Relaxed structures: I-42d AgGaTe2(101) on P3121 BiPO4(10-10)

2 cells of AgGaTe2(101) on 2 of BiPO4(10-10), with [010] along [0001]; the film is strained by +2.1% and +2.0% in the plane and −2.1% along its normal. The learned potential PET-MAD placed the film on the substrate, for up to three pairs of terminations. DFT then relaxed up to 6 Å on each side of the interface, with the rest of the substrate held and the rest of the film rigid, and the same atoms of each slab alone.

The strained slab of I-42d AgGaTe2(101) alone (16 Ag, 16 Ga and 32 Te atoms), relaxed in r2SCAN+rVV10:
64
Lattice="6.4439 0 0 0 13.9054 0 0 0 34.56" pbc="T T F"
Te 4.87 3.031 6.925
Te 1.648 9.983 6.928
Te 1.686 5.757 7.876
Te 4.907 12.711 7.875
Ga 6.02 1.125 8.157
Ga 2.799 8.076 8.157
Ga 3.189 3.774 8.766
Ga 6.409 10.728 8.766
Te 1.727 1.605 9.48
Te 4.949 8.557 9.48
Ag 0.091 6.302 10.086
Ag 3.312 13.255 10.086
Te 4.683 4.358 10.864
Te 1.461 11.31 10.864
Ag 6.4 2.261 11.53
Ag 3.178 9.214 11.53
Te 4.829 0.083 12.32
Te 1.607 7.036 12.32
Ga 3.198 4.993 12.938
Ga 6.42 11.945 12.938
Te 1.74 2.877 13.611
Te 4.962 9.829 13.611
Ga 3.2 0.762 14.285
Ga 6.422 7.715 14.285
Te 4.833 5.673 14.902
Te 1.611 12.626 14.902
Ag 6.387 3.491 15.646
Ag 3.166 10.443 15.646
Te 4.717 1.383 16.353
Te 1.495 8.335 16.353
Ag 3.169 6.225 17.058
Ag 6.391 13.178 17.058
Te 1.607 4.043 17.803
Te 4.829 10.996 17.803
Ga 3.198 2 18.421
Ga 6.42 8.953 18.421
Te 4.962 6.837 19.094
Te 1.74 13.789 19.094
Ga 6.422 4.722 19.768
Ga 3.2 11.675 19.768
Te 4.833 2.681 20.385
Te 1.611 9.633 20.385
Ag 6.387 0.498 21.129
Ag 3.166 7.45 21.129
Te 1.495 5.343 21.837
Te 4.717 12.295 21.837
Ag 3.169 3.233 22.542
Ag 6.391 10.185 22.542
Te 1.61 1.072 23.293
Te 4.832 8.025 23.293
Ga 6.441 6.011 23.907
Ga 3.22 12.963 23.907
Te 4.997 3.86 24.553
Te 1.775 10.813 24.553
Ga 0.063 1.779 25.336
Ga 3.285 8.732 25.336
Te 1.756 6.565 25.82
Te 4.978 13.518 25.82
Ag 2.83 3.917 26.2
Ag 6.052 10.87 26.2
Ag 3.071 1.051 26.923
Ag 6.293 8.003 26.923
Te 1.011 2.492 27.645
Te 4.233 9.445 27.645

The interface (16 Ag, 18 Bi, 16 Ga, 72 O, 18 P and 32 Te atoms), relaxed in r2SCAN+rVV10:
172
Lattice="6.4439 0 0 0 13.9054 0 0 0 53.76" pbc="T T F"
O 3.153 1.684 7.195
O 3.153 8.637 7.195
O 5.156 0.03 7.486
O 5.156 6.982 7.486
P 4.288 1.018 8.177
P 4.288 7.97 8.177
Bi 1.471 1.079 8.371
Bi 1.471 8.032 8.371
O 5.227 2.149 8.735
O 5.227 9.102 8.735
O 3.207 4.657 9.23
O 3.207 11.609 9.23
O 3.348 0.53 9.358
O 3.348 7.483 9.358
O 1.252 2.926 9.462
O 1.252 9.879 9.462
Bi 5.245 3.725 10.201
P 2.279 3.914 10.203
Bi 5.245 10.678 10.201
P 2.279 10.866 10.203
O 3.275 3.067 11.079
O 1.354 4.789 11.069
O 3.275 10.02 11.079
O 1.354 11.741 11.069
O 5.623 1.936 11.563
O 5.623 8.889 11.563
O 5.333 4.829 12.419
O 5.333 11.781 12.419
O 0.816 0.257 12.498
O 0.816 7.209 12.498
P 0 1.528 12.806
P 0 8.48 12.806
Bi 3.222 1.666 13.046
Bi 3.222 8.619 13.046
O 1.028 2.611 13.181
O 3.268 6.088 13.162
O 1.028 9.564 13.181
O 3.268 13.04 13.162
Bi 1.074 5.143 13.296
Bi 1.074 12.095 13.296
P 4.296 5.004 13.536
P 4.296 11.957 13.536
O 3.454 3.75 13.814
O 3.454 10.703 13.814
O 5.416 1.31 13.932
O 5.416 8.263 13.932
O 5.138 5.39 14.761
O 5.138 12.343 14.761
O 2.99 1.289 15.235
O 2.99 8.242 15.235
O 1.12 6.508 15.431
O 1.12 13.46 15.431
Bi 5.37 0.144 16.182
P 2.148 0.421 16.182
Bi 5.37 7.097 16.182
P 2.148 7.374 16.182
O 3.176 6.508 16.933
O 3.176 13.46 16.933
O 1.306 1.289 17.128
O 1.306 8.242 17.128
O 5.602 5.39 17.603
O 5.602 12.343 17.603
O 5.323 1.31 18.431
O 5.323 8.263 18.431
O 0.842 3.75 18.55
O 0.842 10.703 18.55
P 0 5.004 18.828
P 0 11.957 18.828
Bi 3.222 5.143 19.068
Bi 3.222 12.095 19.068
O 3.268 2.611 19.183
O 1.028 6.088 19.202
O 3.268 9.564 19.183
O 1.028 13.04 19.202
Bi 1.074 1.666 19.317
Bi 1.074 8.619 19.317
P 4.31 1.547 19.568
P 4.299 8.485 19.556
O 3.461 7.23 19.846
O 3.508 0.275 19.905
O 5.409 4.792 19.957
O 5.414 11.731 19.957
O 5.159 2.003 20.775
O 5.167 8.91 20.753
O 1.036 3.258 21.276
O 3.039 4.786 21.266
O 1.067 10.072 21.319
O 3.051 11.68 21.311
P 2.142 3.909 22.144
Bi 5.477 3.728 22.158
Bi 5.491 10.531 22.195
P 2.111 10.842 22.2
O 1.169 0.566 22.314
O 3.128 2.818 22.686
O 3.052 9.759 22.845
O 4.251 6.918 22.931
O 1.413 4.648 23.246
O 1.304 11.605 23.208
O 6.017 8.765 23.358
P 0.212 0.69 23.523
O 5.832 2.004 23.456
Bi 3.13 0.791 23.593
O 5.637 13.475 23.748
Bi 2.313 7.928 23.936
P 5.215 7.541 23.953
O 6.247 6.638 24.561
O 1.232 0.781 24.728
O 4.188 8.125 25.033
Ag 1.751 4.435 25.489
Ag 6.108 12.031 25.477
Te 3.747 2.663 26.047
Te 0.916 9.697 26.08
Ag 5.674 7.808 27.111
Ag 2.452 0.548 27.244
Te 3.946 12.179 27.428
Te 0.406 5.343 27.608
Ga 5.317 3.205 28.093
Ga 2.273 10.222 28.19
Te 0.358 1.143 28.844
Te 3.614 8.059 28.878
Ga 2.157 5.92 29.503
Ga 5.413 12.912 29.498
Te 3.776 3.925 30.123
Te 0.594 10.912 30.119
Ag 2.229 1.77 30.862
Ag 5.451 8.723 30.862
Te 0.677 6.615 31.57
Te 3.899 13.568 31.57
Ag 5.448 4.505 32.275
Ag 2.226 11.458 32.275
Te 0.566 2.323 33.02
Te 3.788 9.275 33.02
Ga 5.418 0.28 33.638
Ga 2.196 7.232 33.638
Te 3.655 5.116 34.311
Te 0.433 12.069 34.311
Ga 2.194 3.002 34.985
Ga 5.416 9.954 34.985
Te 3.784 0.96 35.602
Te 0.562 7.913 35.602
Ag 5.451 5.73 36.346
Ag 2.229 12.683 36.346
Te 0.677 3.622 37.053
Te 3.899 10.575 37.053
Ag 5.448 1.512 37.759
Ag 2.226 8.465 37.759
Te 3.788 6.283 38.503
Te 0.566 13.235 38.503
Ga 2.196 4.24 39.121
Ga 5.418 11.192 39.121
Te 3.655 2.124 39.794
Te 0.433 9.076 39.794
Ga 2.194 0.009 40.468
Ga 5.416 6.962 40.468
Te 0.562 4.92 41.085
Te 3.784 11.873 41.085
Ag 5.464 2.732 41.851
Ag 2.242 9.685 41.851
Te 0.712 0.637 42.547
Te 3.934 7.59 42.547
Ag 2.094 5.636 43.316
Ag 5.316 12.589 43.316
Te 3.681 3.385 43.905
Te 0.46 10.337 43.905
Ga 2.213 1.232 44.646
Ga 5.435 8.185 44.646
Ga 5.817 3.889 45.277
Ga 2.595 10.841 45.277
Te 0.506 6.205 45.542
Te 3.728 13.158 45.542
Te 0.515 1.956 46.492
Te 3.737 8.909 46.492

The strained slab of I-42d AgGaTe2(101) alone (16 Ag, 16 Ga and 32 Te atoms), relaxed in r2SCAN+rVV10:
64
Lattice="6.4439 0 0 0 13.9054 0 0 0 34.56" pbc="T T F"
Te 4.415 2.437 6.931
Te 1.193 9.389 6.931
Ag 2.32 3.858 7.591
Ag 5.544 10.815 7.588
Ag 2.582 1.009 8.355
Ag 5.803 7.964 8.355
Te 0.45 5.31 8.735
Te 3.672 12.263 8.736
Ga 5.349 3.165 9.231
Ga 2.127 10.117 9.231
Te 0.419 1.089 10.005
Te 3.641 8.042 10.005
Ga 2.199 5.891 10.648
Ga 5.421 12.845 10.648
Te 3.801 3.874 11.268
Te 0.58 10.826 11.268
Ag 2.255 1.707 12.016
Ag 5.477 8.659 12.016
Te 0.703 6.551 12.723
Te 3.925 13.504 12.723
Ag 5.474 4.441 13.429
Ag 2.252 11.394 13.429
Te 0.591 2.259 14.173
Te 3.813 9.212 14.173
Ga 5.444 0.216 14.791
Ga 2.222 7.169 14.791
Te 3.681 5.053 15.464
Te 0.459 12.006 15.464
Ga 2.22 2.938 16.138
Ga 5.442 9.891 16.138
Te 3.809 0.897 16.755
Te 0.588 7.849 16.755
Ag 5.477 5.667 17.499
Ag 2.255 12.619 17.499
Te 0.703 3.559 18.207
Te 3.925 10.511 18.207
Ag 5.474 1.449 18.912
Ag 2.252 8.402 18.912
Te 3.813 6.219 19.657
Te 0.591 13.172 19.657
Ga 2.222 4.176 20.275
Ga 5.444 11.129 20.275
Te 3.681 2.06 20.948
Te 0.459 9.013 20.948
Ga 5.442 6.898 21.622
Ga 2.22 13.851 21.622
Te 0.588 4.857 22.239
Te 3.809 11.81 22.239
Ag 5.49 2.669 23.005
Ag 2.268 9.621 23.005
Te 0.738 0.574 23.7
Te 3.96 7.527 23.7
Ag 2.12 5.572 24.47
Ag 5.341 12.525 24.47
Te 3.707 3.321 25.059
Te 0.485 10.274 25.059
Ga 2.239 1.169 25.8
Ga 5.461 8.121 25.8
Ga 5.842 3.825 26.431
Ga 2.62 10.778 26.431
Te 0.531 6.142 26.696
Te 3.753 13.095 26.696
Te 0.541 1.893 27.646
Te 3.763 8.845 27.646
